Relaxed crystal structures

PBr4Cl (P-43m), relaxed in r2SCAN+D4:
{"group": "P-43m", "cell": {"a": 5.889}, "sites": [["P", "1a", 0, 0, 0], ["Cl", "1b", 0.5, 0.5, 0.5], ["Br", "4e", 0.2134, 0.2134, 0.2134]]}

P3N3Br8 (Cm), relaxed in r2SCAN+D4:
{"group": "Cm", "cell": {"a": 13.12, "b": 11.741, "c": 6.433, "beta": 124.94}, "sites": [["N", "2a", 0.11, 0, 0], ["N", "4b", 0.9263, 0.1163, -0.0193], ["P", "2a", 0.8581, 0, -0.0446], ["P", "4b", 0.0558, 0.1196, 0.0142], ["Br", "2a", 0.298, 0, -0.0157], ["Br", "2a", 0.4646, 0, -0.0562], ["Br", "2a", 0.8074, 0, 0.2247], ["Br", "2a", 0.6762, 0, 0.5902], ["Br", "4b", 0.1946, 0.2017, 0.3714], ["Br", "4b", 0.0441, 0.2302, 0.731]]}

PNHBr5 (Cm), relaxed in r2SCAN+D4:
{"group": "Cm", "cell": {"a": 7.626, "b": 9.601, "c": 6.801, "beta": 96.6}, "sites": [["P", "2a", 0, 0, 0], ["N", "2a", 0.1959, 0, -0.0501], ["H", "2a", 0.2922, 0, 0.0677], ["Br", "2a", 0.3083, 0, 0.6839], ["Br", "2a", 0.4768, 0, 0.3811], ["Br", "2a", 0.8222, 0, 0.731], ["Br", "4b", 0.9392, 0.1803, 0.1764]]}

P3N3Br6Cl2 (Cm), relaxed in r2SCAN+D4:
{"group": "Cm", "cell": {"a": 12.815, "b": 11.657, "c": 6.302, "beta": 124.17}, "sites": [["N", "2a", 0.1123, 0, 0], ["N", "4b", 0.9302, 0.1169, 0.0024], ["P", "2a", 0.8597, 0, -0.0266], ["P", "4b", 0.0594, 0.1207, 0.0241], ["Br", "2a", 0.3009, 0, -0.0075], ["Cl", "2a", 0.4665, 0, -0.0338], ["Cl", "2a", 0.81, 0, 0.223], ["Br", "2a", 0.6778, 0, 0.6035], ["Br", "4b", 0.2038, 0.201, 0.3832], ["Br", "4b", 0.0448, 0.2333, 0.7351]]}

P3N4H2Br7 (Cm), relaxed in r2SCAN+D4:
{"group": "Cm", "cell": {"a": 10.222, "b": 12.277, "c": 6.001, "beta": 92.29}, "sites": [["P", "2a", 0, 0, 0], ["P", "4b", 0.1899, 0.1147, 0.7878], ["N", "2a", 0.2371, 0, 0.6914], ["N", "2a", 0.9536, 0, 0.2558], ["N", "4b", 0.0745, 0.1112, 0.9551], ["H", "4b", 0.4087, 0.4318, 0.3086], ["Br", "2a", 0.4342, 0, 0.4431], ["Br", "2a", 0.609, 0, 0.1989], ["Br", "2a", 0.8176, 0, 0.7761], ["Br", "4b", 0.1395, 0.221, 0.5053], ["Br", "4b", 0.3569, 0.1985, 0.9432]]}

P3N5H4Br6 (Cm), relaxed in r2SCAN+D4:
{"group": "Cm", "cell": {"a": 13.098, "b": 11.147, "c": 6.34, "beta": 127.91}, "sites": [["N", "2a", 0.11, 0, 0], ["N", "4b", 0.9068, 0.1222, -0.0872], ["N", "4b", 0.146, 0.2039, 0.2368], ["P", "2a", 0.8361, 0, -0.1278], ["P", "4b", 0.0432, 0.1262, -0.0308], ["Br", "2a", 0.2702, 0, -0.0841], ["Br", "2a", 0.4095, 0, -0.2039], ["Br", "2a", 0.7666, 0, 0.109], ["Br", "2a", 0.6461, 0, 0.4645], ["Br", "4b", 0.0099, 0.2218, 0.6239], ["H", "4b", 0.1234, 0.2899, 0.2436], ["H", "4b", 0.2412, 0.192, 0.3262]]}

P3N5H4Br6 (Cm), relaxed in r2SCAN+D4:
{"group": "Cm", "cell": {"a": 12.486, "b": 11.074, "c": 6.625, "beta": 126.65}, "sites": [["N", "2a", 0.11, 0, 0], ["N", "4b", 0.9094, 0.123, -0.0444], ["N", "4b", 0.0524, 0.219, 0.824], ["P", "2a", 0.8492, 0, -0.0316], ["P", "4b", 0.0533, 0.1272, 0.0161], ["Br", "2a", 0.2993, 0, 0.002], ["Br", "2a", 0.4839, 0, -0.0214], ["Br", "2a", 0.8498, 0, 0.2997], ["Br", "2a", 0.6363, 0, 0.6551], ["Br", "4b", 0.1947, 0.1969, 0.4048], ["H", "4b", 0.023, 0.305, 0.82], ["H", "4b", 0.1313, 0.214, 0.8178]]}

P3N5H4Br6 (P1), relaxed in r2SCAN+D4:
{"group": "P1", "cell": {"a": 8.129, "b": 9.042, "c": 6.208, "alpha": 112.34, "beta": 118.03, "gamma": 86.91}, "sites": [["N", "1a", 0.1094, 0.1094, 0], ["N", "1a", 0.7631, 0.004, 0.8916], ["N", "1a", 0.0542, 0.8397, 1.0679], ["N", "1a", 0.8132, 0.2279, 0.7408], ["N", "1a", 0.3844, 1.0161, 0.3502], ["P", "1a", 0.839, 0.8562, 0.9683], ["P", "1a", 0.9069, 0.151, -0.0359], ["P", "1a", 0.192, 0.9565, 0.065], ["Br", "1a", 0.3051, 0.2808, 0.9477], ["Br", "1a", 0.4621, 0.4424, 0.8564], ["Br", "1a", 0.7724, 0.8445, 0.2635], ["Br", "1a", 0.6608, 0.6366, 0.6133], ["Br", "1a", 0.9389, 0.3492, 0.3357], ["Br", "1a", 0.2607, 0.8174, 0.7464], ["H", "1a", 0.7284, 0.3114, 0.7683], ["H", "1a", 0.9029, 0.2604, 0.6898], ["H", "1a", 0.4209, 0.9414, 0.4469], ["H", "1a", 0.4977, 0.0781, 0.3783]]}

P3N3Br8Cl2 (Cm), relaxed in r2SCAN+D4:
{"group": "Cm", "cell": {"a": 13.992, "b": 11.139, "c": 6.312, "beta": 104.22}, "sites": [["N", "2a", 0.084, 0, 0.9187], ["N", "4b", 0.9507, 0.122, 0.0786], ["P", "2a", 0.895, 0, 0.0991], ["P", "4b", 0.0472, 0.1281, 0.9916], ["Br", "2a", 0.2193, 0, 0.787], ["Cl", "2a", 0.3608, 0, 0.6647], ["Br", "2a", 0.4752, 0, 0.0763], ["Cl", "2a", 0.5608, 0, 0.4244], ["Br", "2a", 0.85, 0, 0.4048], ["Br", "2a", 0.7516, 0, 0.8599], ["Br", "4b", 0.1662, 0.2092, 0.2373], ["Br", "4b", 0.0291, 0.2462, 0.7134]]}

P3N3Br10 (Cm), relaxed in r2SCAN+rVV10:
{"group": "Cm", "cell": {"a": 13.978, "b": 11.422, "c": 6.251, "beta": 102.93}, "sites": [["N", "2a", 0.0806, 0, 0.9206], ["N", "4b", 0.9467, 0.1195, 0.0858], ["P", "2a", 0.8921, 0, 0.1109], ["P", "4b", 0.0428, 0.1241, 0.991], ["Br", "2a", 0.2195, 0, 0.7573], ["Br", "2a", 0.3626, 0, 0.6085], ["Br", "2a", 0.4783, 0, 0.0413], ["Br", "2a", 0.5637, 0, 0.4166], ["Br", "2a", 0.8478, 0, 0.4228], ["Br", "2a", 0.7474, 0, 0.8809], ["Br", "4b", 0.1608, 0.2082, 0.2276], ["Br", "4b", 0.0236, 0.2372, 0.7067]]}

P3N3Br10 (Cm), relaxed in r2SCAN+D4:
{"group": "Cm", "cell": {"a": 14.154, "b": 11.513, "c": 6.329, "beta": 102.98}, "sites": [["N", "2a", 0.0802, 0, 0.921], ["N", "4b", 0.9467, 0.1184, 0.0807], ["P", "2a", 0.8923, 0, 0.1031], ["P", "4b", 0.0421, 0.1228, 0.9892], ["Br", "2a", 0.2205, 0, 0.7612], ["Br", "2a", 0.3622, 0, 0.6179], ["Br", "2a", 0.4774, 0, 0.0477], ["Br", "2a", 0.5599, 0, 0.4191], ["Br", "2a", 0.8466, 0, 0.4085], ["Br", "2a", 0.751, 0, 0.8697], ["Br", "4b", 0.1576, 0.2069, 0.225], ["Br", "4b", 0.0234, 0.2352, 0.7085]]}

P3N3Br10 (Cm), relaxed in PBE+D3:
{"group": "Cm", "cell": {"a": 14.172, "b": 11.431, "c": 6.303, "beta": 103.72}, "sites": [["N", "2a", 0.0802, 0, 0.921], ["N", "4b", 0.948, 0.1206, 0.0878], ["P", "2a", 0.8929, 0, 0.1057], ["P", "4b", 0.0427, 0.1249, 0.9922], ["Br", "2a", 0.2156, 0, 0.7636], ["Br", "2a", 0.3592, 0, 0.6198], ["Br", "2a", 0.4726, 0, 0.0431], ["Br", "2a", 0.5554, 0, 0.4252], ["Br", "2a", 0.8444, 0, 0.4101], ["Br", "2a", 0.7514, 0, 0.8606], ["Br", "4b", 0.1608, 0.2101, 0.2296], ["Br", "4b", 0.0218, 0.2379, 0.7064]]}
